Relaxed surfaces of BaNb3O6 (P-62m)

Miller indices refer to the conventional cell with roughly a = 5.1 Å, c = 6.6 Å. A slab's termination, or an adsorbate's site, needn't be the most stable one. Unless it was free, the lattice is the bulk crystal's, which may come from another functional.

A (0001) slab (4 Ba, 12 Nb and 24 O atoms), relaxed in PBEsol:
40
Lattice="5.0858 0 0 0 8.8089 0 0 0 28.9217" pbc="T T F"
Ba 0.018 0 8.242
O 1.708 0 9.931
O 4.246 1.449 9.93
O 4.246 7.36 9.93
O 1.687 2.91 9.965
O 4.225 4.404 9.96
O 1.687 5.899 9.965
Nb 0.823 4.404 11.137
Nb 3.383 0 11.215
Nb 0.865 1.491 11.208
Nb 3.384 2.935 11.153
Nb 3.384 5.874 11.153
Nb 0.865 7.318 11.208
O 1.691 0 12.44
O 4.239 1.475 12.424
O 1.702 2.959 12.413
O 4.224 4.404 12.4
O 1.702 5.85 12.413
O 4.239 7.333 12.424
Ba 2.542 4.404 14.448
Ba 0 0 14.474
O 1.681 0 16.522
O 4.244 1.445 16.508
O 1.696 2.929 16.498
O 4.234 4.404 16.482
O 1.696 5.88 16.498
O 4.244 7.363 16.508
Nb 3.408 2.914 17.714
Nb 0.84 4.404 17.706
Nb 3.408 5.895 17.714
Nb 3.366 0 17.785
Nb 0.841 1.469 17.769
Nb 0.841 7.34 17.769
O 1.682 0 18.962
O 4.23 1.494 18.957
O 1.703 2.955 18.992
O 4.251 4.404 18.99
O 1.703 5.854 18.992
O 4.23 7.315 18.957
Ba 2.561 4.404 20.68

A (0001) slab (2 Ba, 6 Nb and 12 O atoms), relaxed in PBEsol with the first 7 atoms held:
20
Lattice="5.0858 0 0 -2.5429 4.4044 0 0 0 26.8779" pbc="T T F"
Ba 0 0 12.417
O 1.683 0 14.461
O -0.841 1.457 14.461
O 1.702 2.947 14.461
Nb 3.369 0 15.697
Nb 0.858 1.487 15.697
Nb -1.685 2.918 15.697
O 1.671 0 7.978
O -0.835 1.447 7.978
O 1.707 2.957 7.978
Nb 3.354 0 9.122
Nb 0.866 1.5 9.122
Nb -1.677 2.904 9.122
O 1.676 0 10.384
O -0.838 1.451 10.384
O 1.705 2.953 10.384
O 1.693 0 16.975
O -0.846 1.466 16.975
O 1.696 2.938 16.975
Ba 0 0 18.746
